Relaxed structures from a DFT study of an O vacancy near the interface of Al2O3 on Al0.25Ga0.75N(0001)

They can include metastable forms and reference structures, such as a clean host or a free molecule. Learned potentials proposed many of the starting structures, and made any amorphous part.

A periodic cell (Al142Ga112H8N150O157, charge -2), relaxed in HSE06:
569
Lattice="11.037 11.47 0 -11.92 11.47 0 -0.3357 -0.4538 23.5157" pbc="T T T"
N -8.451 12.352 0.011
N 3.028 12.366 0.026
N 5.111 14.656 0.049
N 2.511 4.005 0.12
N -0.54 4.805 0.127
N -3.646 5.499 0.075
N 0.788 10.11 0.074
N 2.044 15.491 0.13
N 0.387 21.607 0.075
N 0.345 1.695 0.214
N 4.724 6.28 0.206
N -4.564 8.597 0.195
N 6.916 8.588 0.246
N -0.127 13.197 0.23
N -3.247 13.915 0.172
N 8.265 13.876 0.163
N -1.074 16.346 0.191
N 4.265 17.763 0.217
N 1.734 7.096 0.297
N -1.447 7.857 0.335
N -7.535 9.331 0.264
N 3.941 9.334 0.263
N -2.383 10.946 0.341
N 9.112 10.938 0.344
N -5.396 11.632 0.33
N 6.079 11.633 0.342
N 1.305 18.561 0.31
N -1.758 19.443 0.362
Ga -4.713 15.369 0.635
Al -6.772 12.922 0.716
Al 4.719 12.926 0.733
Ga -9.741 13.661 0.72
Ga 1.711 13.665 0.731
Ga 6.89 15.191 0.69
Ga -7.582 15.953 0.744
Ga -1.013 3.011 0.756
Ga 1.224 5.265 0.804
Ga -1.916 6.009 0.812
Ga -4.946 6.768 0.787
Al 3.532 7.552 0.842
Ga -8.91 10.642 0.768
Ga 2.566 10.621 0.763
Ga -0.539 11.37 0.814
Ga -1.518 14.541 0.789
Ga 3.847 15.939 0.771
Ga 0.717 16.754 0.829
Ga -4.951 18.036 0.821
Ga -0.971 22.813 0.813
Ga 0.356 8.362 0.856
Ga -2.819 9.113 0.904
Ga 8.669 9.072 0.91
Al -5.819 9.842 0.868
Al 5.672 9.804 0.882
Al -3.661 12.235 0.892
Al 7.832 12.184 0.888
Ga -2.478 17.695 0.938
Al 3.046 19.047 0.863
Ga -0.028 19.88 0.887
N -0.971 2.977 2.713
N 4.313 4.483 2.724
N -4.958 6.803 2.744
N 3.401 7.559 2.74
N -8.918 10.682 2.735
N 2.547 10.67 2.729
N -6.752 12.87 2.675
N 4.723 12.868 2.682
N -9.771 13.645 2.704
N 1.707 13.643 2.711
N -1.408 14.452 2.742
N -4.514 15.198 2.746
N 6.949 15.202 2.694
N 3.872 15.963 2.734
N 1.234 5.307 2.762
N -1.873 6.02 2.769
N 0.389 8.312 2.8
N -2.758 9.096 2.823
N 8.738 9.1 2.846
N -5.82 9.896 2.757
N 5.655 9.891 2.774
N -0.535 11.377 2.76
N 10.949 11.381 2.765
N -3.681 12.159 2.774
N 7.794 12.161 2.772
N 0.812 16.778 2.784
N -5.378 18.25 2.799
N 2.965 19.036 2.752
N -0.014 19.804 2.838
N -2.237 17.508 2.927
Ga 2.556 3.982 3.335
Ga 4.777 6.278 3.324
Ga 3.869 9.359 3.346
Al 6.056 11.649 3.34
Al -5.421 11.665 3.338
Al -8.474 12.415 3.338
Al 2.995 12.401 3.337
Ga -6.27 14.677 3.321
Ga 5.192 14.664 3.32
Ga 0.363 1.706 3.352
Ga -0.53 4.753 3.377
Ga -3.651 5.506 3.359
Al 1.689 7.048 3.368
Ga -1.412 7.812 3.381
Ga -4.528 8.585 3.407
Ga 6.962 8.56 3.395
Ga -7.611 9.375 3.354
Ga 0.806 10.121 3.396
Ga -2.322 10.9 3.393
Ga 9.161 10.893 3.395
Ga -0.086 13.177 3.359
Ga 8.287 13.948 3.353
Ga -3.195 13.96 3.369
Ga 2.108 15.449 3.35
Ga -0.947 16.221 3.428
Ga -4.052 16.975 3.393
Ga 4.311 17.755 3.357
Al 1.247 18.521 3.395
Ga -1.825 19.307 3.429
Ga 0.377 21.608 3.414
N -5.398 11.651 5.246
N 6.079 11.654 5.248
N 0.312 1.73 5.317
N -2.697 2.482 5.318
N 2.542 3.98 5.298
N -0.553 4.711 5.343
N -3.668 5.546 5.317
N -6.68 6.315 5.319
N 4.793 6.313 5.314
N 1.664 7.038 5.274
N -1.444 7.84 5.337
N -7.636 9.391 5.309
N 3.838 9.388 5.306
N 0.825 10.127 5.347
N -8.514 12.374 5.261
N 2.964 12.367 5.26
N -0.124 13.188 5.325
N -3.128 13.94 5.343
N -6.278 14.685 5.295
N 5.205 14.686 5.284
N 2.111 15.445 5.309
N 1.233 18.507 5.298
N -4.489 8.563 5.362
N 6.994 8.569 5.371
N -10.647 10.142 5.363
N -2.305 10.838 5.352
N 9.174 10.851 5.359
N -0.969 16.164 5.396
N -4.096 17.012 5.364
N -1.87 19.333 5.385
Ga 2.097 2.199 5.939
Al -0.975 2.962 5.944
Ga -4.064 3.736 5.916
Ga 4.321 4.512 5.883
Ga 1.225 5.256 5.942
Ga -1.873 6.028 5.919
Al -4.946 6.808 5.912
Al 6.533 6.807 5.901
Ga -8.043 7.585 5.921
Ga 3.435 7.578 5.906
Ga 0.35 8.327 5.931
Al -2.742 9.087 5.93
Al 8.734 9.096 5.94
Ga -5.844 9.873 5.913
Ga 5.636 9.866 5.905
Al -8.922 10.641 5.928
Al 2.553 10.63 5.921
Ga -3.632 12.151 5.926
Ga 7.844 12.155 5.923
Ga -6.743 12.906 5.899
Ga 4.734 12.899 5.899
Ga 1.657 13.662 5.946
Ga -4.501 15.203 5.918
Ga 3.883 15.976 5.893
Ga -2.3 17.502 5.921
Ga -0.09 -0.072 5.964
Ga -0.53 11.388 5.961
Al -1.409 14.422 5.964
Ga 0.794 16.723 5.969
Ga -0.082 19.809 5.951
N 4.268 4.498 7.833
N -4.941 6.808 7.802
N 6.532 6.813 7.801
N -2.723 9.099 7.83
N 8.754 9.108 7.841
N -8.906 10.61 7.831
N 2.567 10.609 7.827
N 3.835 15.967 7.838
N -0.055 -0.046 7.926
N 2.058 2.231 7.923
N -0.98 2.909 7.86
N -4.04 3.704 7.873
N 1.251 5.228 7.925
N -1.859 6.014 7.865
N -8.037 7.624 7.877
N 3.432 7.625 7.868
N 0.349 8.316 7.886
N -5.889 9.877 7.864
N 5.585 9.882 7.862
N -0.496 11.418 7.924
N -3.633 12.172 7.891
N 7.843 12.182 7.888
N -6.758 12.914 7.856
N 4.72 12.918 7.856
N 1.621 13.698 7.929
N -1.414 14.371 7.878
N -4.481 15.168 7.881
N 0.822 16.698 7.947
N -2.292 17.486 7.875
N -0.081 19.791 7.902
Ga -6.716 6.299 8.416
Ga 4.76 6.3 8.405
Ga -4.514 8.62 8.438
Ga 6.96 8.621 8.433
Ga -6.293 14.709 8.43
Ga 5.189 14.705 8.44
Al 0.332 1.693 8.54
Al -2.729 2.452 8.458
Al 2.573 3.973 8.473
Ga -0.569 4.721 8.501
Ga -3.634 5.524 8.467
Ga 1.682 7.054 8.501
Ga -1.418 7.794 8.502
Al -7.616 9.381 8.467
Al 3.859 9.38 8.461
Ga -10.666 10.101 8.536
Ga 0.812 10.094 8.533
Ga -2.281 10.886 8.5
Ga 9.196 10.892 8.5
Ga -5.416 11.663 8.499
Ga 6.061 11.663 8.499
Ga -8.523 12.396 8.504
Ga 2.957 12.391 8.509
Al -0.106 13.157 8.546
Al -3.169 13.918 8.457
Al 2.138 15.438 8.483
Ga -1.007 16.19 8.504
Ga -4.075 16.997 8.453
Ga 1.246 18.527 8.512
Ga -1.857 19.268 8.501
N -2.701 2.474 10.343
N -6.705 6.277 10.338
N 4.769 6.279 10.33
N -3.14 13.94 10.341
N 2.651 3.98 10.388
N -3.666 5.537 10.419
N -4.537 8.699 10.375
N 6.938 8.703 10.371
N -7.62 9.414 10.365
N 3.855 9.415 10.362
N -2.261 10.883 10.45
N 9.216 10.888 10.449
N -6.32 14.74 10.368
N 5.165 14.739 10.379
N 2.218 15.447 10.394
N -4.108 17.009 10.409
N 0.302 1.684 10.493
N -0.603 4.7 10.475
N 1.695 7.028 10.479
N -1.415 7.759 10.452
N -10.627 10.046 10.502
N 0.853 10.041 10.502
N -5.455 11.675 10.463
N 6.022 11.678 10.464
N -8.555 12.361 10.474
N 2.93 12.36 10.482
N -0.132 13.148 10.497
N -1.039 16.169 10.479
N 1.26 18.5 10.486
N -1.854 19.233 10.451
Ga -4.073 3.716 10.919
Ga 1.235 5.2 10.887
Ga 6.505 6.868 10.949
Ga -4.516 15.188 10.898
Ga 0.799 16.67 10.884
Al -1.02 2.934 11.04
Al 4.383 4.562 10.976
Ga -4.971 6.868 10.959
Ga -7.978 7.598 10.97
Ga 3.498 7.598 10.961
Ga -2.728 9.107 11
Ga 8.748 9.109 10.992
Al -5.883 9.909 10.988
Al 5.594 9.91 10.987
Ga -6.796 12.981 11.011
Ga 4.684 12.982 11.028
Al -1.458 14.401 11.034
Al 3.946 16.03 10.988
Ga 2.083 2.23 11.058
Ga 0.342 8.253 11.143
Al -8.924 10.6 11.102
Al 2.556 10.599 11.108
Ga -3.635 12.162 11.05
Ga 7.842 12.161 11.053
Ga 1.647 13.699 11.068
Ga -0.099 19.725 11.143
Ga -1.938 6.011 11.172
Ga -11.978 11.286 11.182
Ga -0.497 11.284 11.182
Ga -2.381 17.483 11.161
H -3.595 12.193 12.591
H 7.88 12.198 12.593
O 1.154 4.984 12.716
O -4.87 7.348 12.724
O 6.6 7.353 12.714
O -6.147 9.906 12.728
O 5.325 9.917 12.728
O -4.595 14.821 12.724
O -7.187 16.227 12.745
O 0.738 16.458 12.713
O -7.589 7.478 12.771
O 3.88 7.487 12.764
O -2.404 8.955 12.822
O -7.188 13.471 12.827
O 4.295 13.486 12.849
O 6.89 14.832 12.753
O 4.301 16.225 12.755
O -2.849 20.43 12.813
O -1.077 2.973 12.867
O -8.891 10.772 12.895
O 2.587 10.781 12.905
O -1.512 14.434 12.858
O 1.868 2.417 12.982
O -2.474 6.109 13.008
O 0.236 7.866 13.046
O -0.241 10.718 12.988
O 1.437 13.896 12.987
O -2.918 17.587 12.993
O -0.198 19.335 13.043
O -0.685 22.191 12.987
Al -3.762 19.118 13.545
Al -3.313 7.644 13.56
Al -6.239 14.833 13.604
Al 5.248 14.844 13.634
Al -2.725 2.842 13.749
Al 0.508 3.56 13.667
Al -6.148 8.294 13.694
Al 5.324 8.301 13.691
Al -3.174 14.298 13.722
Al 0.065 15.04 13.66
Al 3.999 6.047 13.784
Al 0.834 6.364 13.784
Al -7.324 10.729 13.834
Al 4.159 10.743 13.842
Al 3.563 17.509 13.794
Al 0.406 17.835 13.781
Al -0.898 9.185 13.948
Al -1.346 20.649 13.945
Al -8.6 13.6 13.963
Al 2.881 13.626 13.987
Al -10.344 11.139 14.185
Al 1.143 11.14 14.186
O -0.37 5.34 14.587
O 2.415 6.17 14.634
O -3.219 12.737 14.62
O 8.25 12.744 14.623
O -0.801 16.792 14.561
O 1.982 17.634 14.642
O 6.97 8.567 14.738
Al -2.148 5.7 14.8
O -4.505 8.56 14.753
O -6.372 11.858 14.811
O 5.112 11.87 14.824
O -7.782 14.962 14.816
Al -2.583 17.169 14.776
O -6.365 6.777 14.912
O 5.11 6.786 14.898
O -7.23 9.298 14.864
O 4.245 9.311 14.869
O 3.712 14.988 14.851
O -2.461 3.951 15.048
O -1.881 7.597 14.988
O -8.812 12.122 14.969
O 2.673 12.141 14.987
O -5.225 14.351 15.043
O -2.914 15.425 14.999
O -2.304 19.074 14.962
O 0.446 0.791 15.07
O 0.742 9.637 15.123
O -1.996 10.191 15.113
O 9.477 10.195 15.104
O 0.014 12.262 15.059
O 6.251 14.375 15.091
O 0.307 21.105 15.114
Al -1.737 11.912 15.252
Al 9.73 11.913 15.26
O 0.841 3.347 15.399
Al -4.87 12.54 15.428
Al 6.611 12.549 15.449
O 0.418 14.812 15.39
O -3.958 5.847 15.535
O -4.401 17.32 15.517
Al -3.463 9.538 15.841
Al 8.009 9.542 15.83
Al -4.963 7.238 16.01
Al 6.515 7.242 16
Al -4.435 15.592 16.132
Al -3.98 4.134 16.188
Al -0.118 4.742 16.328
Al -0.542 16.202 16.306
Al 2.357 6.35 16.406
O -4.207 11.002 16.404
O 7.277 11.005 16.408
Al -7.401 12.209 16.352
Al 4.084 12.217 16.368
Al 1.924 17.817 16.414
Al 0.545 1.93 16.563
Al -7.446 9.022 16.555
Al 4.031 9.03 16.562
Al 0.122 13.396 16.557
Al -7.619 15.298 16.553
Al 3.909 15.321 16.596
O -8.96 8.097 16.719
O 2.514 8.1 16.72
O -2.16 17.163 16.748
O -1.174 1.293 16.773
O -1.734 5.685 16.81
O 0.73 6.167 16.831
Al 0.983 9.096 16.775
O -1.589 12.745 16.771
O 0.296 17.627 16.812
Al 0.546 20.574 16.769
Al -1.832 7.466 16.919
Al -2.258 18.952 16.883
O -3.925 19.632 16.945
O -3.492 8.167 16.975
O -5.767 12.799 17.025
O 5.72 12.791 17.048
O -8.133 13.704 17.115
O 3.377 13.727 17.142
O -6.027 15.843 17.147
O -6.168 7.938 17.223
O 5.309 7.946 17.209
O 5.484 15.88 17.239
O 3.237 5.086 17.251
O -0.684 8.783 17.306
O -7.52 10.65 17.29
O 3.951 10.659 17.306
O 2.813 16.568 17.288
O -1.122 20.272 17.28
O -0.631 14.881 17.541
O -0.212 3.415 17.552
O -3.407 15.152 17.582
O -2.99 3.702 17.668
Al 6.728 11.732 17.944
Al -4.759 11.753 17.928
Al -2.301 13.846 17.931
Al -1.87 2.382 17.959
O -10.428 12.793 18.002
O 1.084 12.784 17.988
O -9.919 9.799 18.35
O 1.546 9.797 18.363
Al -2.826 16.722 18.444
Al -2.407 5.242 18.562
O -3.427 12.571 18.628
O 8.044 12.575 18.647
Al -8.681 13.695 18.811
Al 2.789 13.699 18.815
O -2.196 18.59 18.794
O -1.764 7.104 18.852
Al -6.426 7.586 18.95
Al 5.065 7.585 18.945
Al -6.107 15.996 18.949
Al -1.202 9.231 18.98
Al -1.665 20.675 18.97
O -5.585 10.703 19.085
O 5.898 10.701 19.108
Al -10.413 11.374 19.099
Al 1.076 11.382 19.105
Al 5.429 16.017 19.065
O 2.081 3.599 19.192
O 4.626 5.914 19.224
O 3.727 8.73 19.249
O -2.805 10.019 19.222
O 8.658 10.02 19.211
Al -7.409 10.564 19.216
Al 4.082 10.565 19.236
O -0.646 10.942 19.189
O 1.628 15.059 19.241
O -1.093 22.392 19.169
Al 0.264 3.37 19.343
Al 2.916 5.214 19.258
O -7.754 8.727 19.256
O -4.441 16.583 19.345
Al 2.467 16.686 19.257
O 4.19 17.392 19.297
O 1.228 18.027 19.336
O 1.664 6.56 19.356
O -8.538 11.976 19.445
Al -0.213 14.88 19.361
O -1.316 16.343 19.426
O -0.931 2.062 19.486
O -0.849 4.846 19.491
Al 1.935 8.364 19.538
O 2.945 11.994 19.478
O -1.374 13.546 19.471
O -7.173 14.653 19.481
O 4.31 14.675 19.537
Al 1.478 19.831 19.527
O -3.964 5.117 19.578
Al -2.088 11.882 19.584
Al 9.388 11.853 19.577
Al -0.202 6.575 19.701
Al -4.38 9.61 19.738
Al -0.658 18.048 19.699
O -5.004 8.022 19.816
O 6.495 7.997 19.777
Al 7.096 9.58 19.766
O -0.34 19.891 19.928
O 0.099 8.429 19.962
O -10.354 11.115 21.006
O 1.127 11.126 21.021
Al -4.335 16.542 21.143
O 0.538 3.557 21.216
O 3.082 5.026 21.16
O -7.521 10.524 21.187
O 3.959 10.526 21.195
O -5.241 13.431 21.176
O 6.248 13.5 21.229
O 0.033 15.06 21.243
O 2.585 16.514 21.181
O -9.456 8.582 21.346
O 2.039 8.594 21.35
O -2.661 12.016 21.299
O 8.817 11.988 21.297
O -6.103 16.119 21.35
O -8.574 13.66 21.369
O 2.92 13.682 21.437
Al -6.714 14.307 21.426
Al 4.748 14.334 21.431
O 5.329 16.159 21.423
O -2.559 3.767 21.483
Al -3.906 5.043 21.522
O -0.696 6.29 21.458
O -4.256 9.676 21.505
O 7.219 9.653 21.522
Al -8.766 11.843 21.55
O -3.051 15.26 21.454
O -1.067 17.761 21.458
O -3.481 6.845 21.611
O 4.816 7.549 21.579
O -6.677 7.56 21.605
O -1.474 9.209 21.634
Al 0.466 9.524 21.644
Al 2.721 11.846 21.561
O -1.888 20.678 21.619
Al 0.002 20.989 21.644
Al -0.903 4.468 21.73
N -3.923 18.167 21.729
Al 2.236 3.566 21.757
Al 6.655 7.923 21.841
Al -4.874 7.996 21.767
Al -3.656 13.535 21.808
Al 7.866 13.503 21.782
Al 1.743 15.044 21.758
Al -1.405 15.99 21.814
Al 4.513 5.798 21.896
Al -7.837 8.923 21.913
Al 3.677 8.904 21.913
Al 4.005 17.287 21.867
Al -1.871 7.47 22.025
Al -2.752 10.414 22.038
Al 8.734 10.371 22.042
Al -2.315 18.889 22.063
H 0.002 1.213 22.711
H -0.483 12.728 22.727
H 1.385 6.664 22.794
H 5.78 11.133 22.835
H -5.698 11.165 22.822
H 0.909 18.135 22.808
N -6.786 14.13 23.484
